Relaxed structures from a DFT study of a free-standing 0.45 nm thick (110) film of W (Im-3m); 2 atomic layers

They can include metastable forms, forms that only their symmetry keeps from distorting, and reference structures, such as a clean host or a free molecule. Many lattices were held, and may come from another functional.

A film (2 W atoms), relaxed in PBEsol:
2
Lattice="2.7477 0 0 -0.9159 2.5906 0 0 0 17.2" pbc="T T F"
W 0.916 1.295 7.581
W 0 0 9.619

A film (2 W atoms), relaxed in r2SCAN:
2
Lattice="2.7477 0 0 -0.9159 2.5906 0 0 0 17.2" pbc="T T F"
W 0.916 1.295 7.568
W 0 0 9.632
